Relaxed crystal structures

FeP2 (Pnnm), relaxed in r2SCAN+rVV10:
{"group": "Pnnm", "cell": {"a": 4.922, "b": 5.622, "c": 2.71}, "sites": [["Fe", "2a", 0, 0, 0], ["P", "4g", 0.1713, 0.369, 0]]}

PtO2 (Pnnm), relaxed in r2SCAN+rVV10:
{"group": "Pnnm", "cell": {"a": 4.517, "b": 4.488, "c": 3.141}, "sites": [["Pt", "2a", 0, 0, 0], ["O", "4g", 0.2607, 0.3596, 0]]}

PdO2 (Pnnm), relaxed in r2SCAN+rVV10:
{"group": "Pnnm", "cell": {"a": 4.494, "b": 4.476, "c": 3.086}, "sites": [["Pd", "2a", 0, 0, 0], ["O", "4g", 0.2563, 0.3615, 0]]}
